Relaxed structures: P-6m2 NbN(10-11) on Pm-3m Ca3BiN(110)

6 cells of NbN(10-11) on 2 of Ca3BiN(110), with [1-210] along [1-11]; the film is strained by +3.6% and −4.5% in the plane and +0.1% along its normal. The learned potential PET-MAD placed the film on the substrate, for up to three pairs of terminations. DFT then relaxed up to 6 Å on each side of the interface, with the rest of the substrate held and the rest of the film rigid, and the same atoms of each slab alone.

The interface (14 Bi, 42 Ca, 56 N and 42 Nb atoms), relaxed in r2SCAN+rVV10:
154
Lattice="4.8769 6.897 0 -4.8769 6.897 0 0 0 50.4" pbc="T T F"
Ca -2.442 5.337 6.886
Ca 2.435 5.337 6.886
Ca 0.001 3.282 8.205
N -2.442 3.603 8.245
N 2.435 3.603 8.245
Bi -0.002 6.813 8.239
Ca 0.001 10.179 8.205
Bi -0.002 13.71 8.239
Ca -2.437 8.52 9.768
Ca 2.44 8.52 9.768
Ca -2.437 5.089 10.077
Ca 2.439 5.089 10.077
Ca 0.001 0.014 11.659
Bi -0.003 3.398 11.675
N -2.44 6.902 11.677
Ca 0.001 6.911 11.659
N 2.436 6.902 11.677
Bi -0.003 10.295 11.675
Ca -2.438 5.173 13.367
Ca 2.438 5.173 13.367
Ca -2.438 8.621 13.367
Ca 2.438 8.621 13.367
Bi 0 0 15.091
N -2.438 3.448 15.091
Ca 0 3.449 15.091
N 2.438 3.448 15.091
Bi 0 6.897 15.091
Ca 0 10.345 15.091
Ca -2.438 5.173 16.816
Ca 2.438 5.173 16.816
Ca -2.438 8.621 16.816
Ca 2.438 8.621 16.816
Ca 0 0 18.54
Bi 0 3.449 18.54
N -2.438 6.897 18.54
Ca 0 6.897 18.54
N 2.438 6.897 18.54
Bi 0 10.345 18.54
Ca -2.438 5.173 20.264
Ca 2.438 5.173 20.264
Ca -2.438 8.621 20.264
Ca 2.438 8.621 20.264
Bi 0 0 21.988
N -2.438 3.448 21.988
Ca 0 3.449 21.988
N 2.438 3.448 21.988
Bi 0 6.897 21.988
Ca 0 10.345 21.988
Ca -2.438 5.173 23.713
Ca 2.438 5.173 23.713
Ca -2.438 8.621 23.713
Ca 2.438 8.621 23.713
Ca -0.026 0.068 25.389
Ca 0.023 6.899 25.405
Bi 0.011 3.423 25.519
N -2.43 6.868 25.453
N 2.428 6.876 25.456
Bi -0.011 10.277 25.526
Ca -2.481 5.124 26.961
Ca 2.476 5.18 26.951
Ca -2.416 8.432 27.195
Ca 2.402 8.557 27.458
Bi 0.02 0.034 28.583
Bi -0.153 6.603 28.812
Ca 0.096 3.203 29.545
N 2.466 9.97 29.658
Ca -0.058 9.69 29.826
Ca -2.814 5.387 30.136
Ca 2.467 5.89 30.086
N -2.424 10.241 30.259
Nb 2.64 9.838 31.653
Nb -3.009 8.82 31.807
Nb 0.107 13.443 31.896
Nb -0.541 5.397 31.953
Nb 0.923 7.61 31.973
Nb -1.422 11.072 32.005
N -0.038 3.182 32.08
N -2.477 6.657 32.133
N 3.157 7.763 32.142
N 0.785 11.213 32.063
N 1.639 5.471 32.221
N -0.788 8.91 32.162
Nb -0.489 1.786 33.724
Nb -2.904 5.197 33.7
Nb 1.144 4.053 33.758
Nb 2.771 6.377 33.787
Nb -1.311 7.527 33.768
Nb 0.373 9.812 33.757
N -3.139 8.833 34.022
N 2.558 9.976 34.048
N 0.104 13.43 34.045
N -0.712 5.378 34.067
N 0.907 7.683 34.086
N -1.519 11.123 34.106
Nb -1.123 3.943 35.668
Nb 0.503 6.243 35.682
Nb -3.562 7.392 35.659
Nb 2.138 8.55 35.677
Nb -1.931 9.691 35.678
Nb -0.291 11.991 35.674
N -0.546 1.822 35.965
N 1.075 4.116 35.981
N -2.983 5.269 35.96
N 2.702 6.421 35.989
N -1.368 7.568 35.978
N 0.268 9.866 35.976
Nb 0.678 2.677 37.58
Nb 2.304 4.976 37.58
Nb -1.76 6.125 37.58
Nb 3.93 7.275 37.58
Nb -0.134 8.424 37.58
Nb 1.491 10.723 37.58
N -1.187 3.995 37.891
N 0.439 6.294 37.891
N -3.625 7.444 37.891
N 2.065 8.593 37.891
N -2 9.743 37.891
N -0.374 12.042 37.891
Nb -1.58 2.549 39.493
Nb 0.046 4.848 39.493
Nb -4.018 5.997 39.493
Nb 1.671 7.147 39.493
Nb -2.393 8.296 39.493
Nb -0.767 10.595 39.493
N 0.61 2.725 39.797
N 2.236 5.024 39.797
N -1.829 6.174 39.797
N 3.861 7.323 39.797
N -0.203 8.473 39.797
N 1.423 10.772 39.797
Nb 0.21 1.284 41.418
Nb 1.836 3.583 41.418
Nb -2.228 4.732 41.418
Nb 3.461 5.882 41.418
Nb -0.603 7.031 41.418
Nb 1.023 9.33 41.418
N -1.649 2.597 41.708
N -0.024 4.896 41.708
N -4.088 6.046 41.708
N 1.602 7.195 41.708
N -2.462 8.345 41.708
N -0.837 10.644 41.708
Nb -0.381 3.428 43.295
Nb 1.245 5.727 43.295
Nb -2.819 6.877 43.295
Nb 2.87 8.026 43.295
Nb -1.194 9.176 43.295
Nb 0.432 11.475 43.295
N 0.054 1.396 43.528
N 1.68 3.695 43.528
N -2.384 4.844 43.528
N 3.306 5.994 43.528
N -0.758 7.143 43.528
N 0.867 9.442 43.528

The strained slab of P-6m2 NbN(10-11) alone (42 N and 42 Nb atoms), relaxed in r2SCAN+rVV10:
84
Lattice="4.8769 6.897 0 -4.8769 6.897 0 0 0 25.6" pbc="T T F"
Nb -0.612 5.303 6.963
Nb 1.013 7.602 6.963
Nb -3.051 8.752 6.963
Nb 2.639 9.901 6.963
Nb -1.425 11.051 6.963
Nb 0.2 13.35 6.963
N -0.039 3.166 7.291
N 1.587 5.464 7.291
N -2.477 6.614 7.291
N 3.213 7.764 7.291
N -0.851 8.913 7.291
N 0.774 11.212 7.291
Nb -0.453 1.743 8.834
Nb 1.172 4.041 8.834
Nb -2.892 5.191 8.834
Nb 2.798 6.341 8.834
Nb -1.266 7.49 8.834
Nb 0.359 9.789 8.834
N -0.682 5.353 9.104
N 0.944 7.652 9.104
N -3.12 8.801 9.103
N 2.569 9.951 9.104
N -1.495 11.1 9.104
N 0.131 13.399 9.103
Nb -1.107 3.925 10.745
Nb 0.518 6.224 10.745
Nb -3.546 7.374 10.745
Nb 2.144 8.524 10.745
Nb -1.92 9.673 10.745
Nb -0.294 11.972 10.745
N -0.534 1.797 11.046
N 1.092 4.096 11.046
N -2.972 5.246 11.046
N 2.718 6.395 11.046
N -1.346 7.545 11.046
N 0.279 9.844 11.046
Nb 0.692 2.655 12.653
Nb 2.318 4.954 12.653
Nb -1.746 6.103 12.653
Nb 3.944 7.253 12.653
Nb -0.121 8.402 12.653
Nb 1.505 10.701 12.653
N -1.173 3.974 12.963
N 0.453 6.273 12.963
N -3.611 7.422 12.963
N 2.078 8.572 12.963
N -1.986 9.721 12.963
N -0.36 12.02 12.963
Nb -1.566 2.527 14.566
Nb 0.06 4.826 14.566
Nb -4.005 5.975 14.566
Nb 1.685 7.125 14.566
Nb -2.379 8.274 14.566
Nb -0.753 10.573 14.566
N 0.624 2.703 14.869
N 2.249 5.002 14.869
N -1.815 6.152 14.869
N 3.875 7.301 14.869
N -0.189 8.451 14.869
N 1.436 10.75 14.869
Nb 0.224 1.262 16.49
Nb 1.849 3.561 16.49
Nb -2.215 4.71 16.49
Nb 3.475 5.86 16.49
Nb -0.589 7.009 16.49
Nb 1.037 9.308 16.49
N -1.636 2.575 16.78
N -0.01 4.874 16.78
N -4.074 6.024 16.78
N 1.616 7.173 16.78
N -2.449 8.323 16.78
N -0.823 10.622 16.78
Nb -0.367 3.406 18.367
Nb 1.259 5.705 18.367
Nb -2.805 6.855 18.367
Nb 2.884 8.005 18.367
Nb -1.18 9.154 18.367
Nb 0.446 11.453 18.367
N 0.068 1.374 18.6
N 1.694 3.673 18.6
N -2.37 4.822 18.6
N 3.32 5.972 18.6
N -0.745 7.121 18.6
N 0.881 9.421 18.6
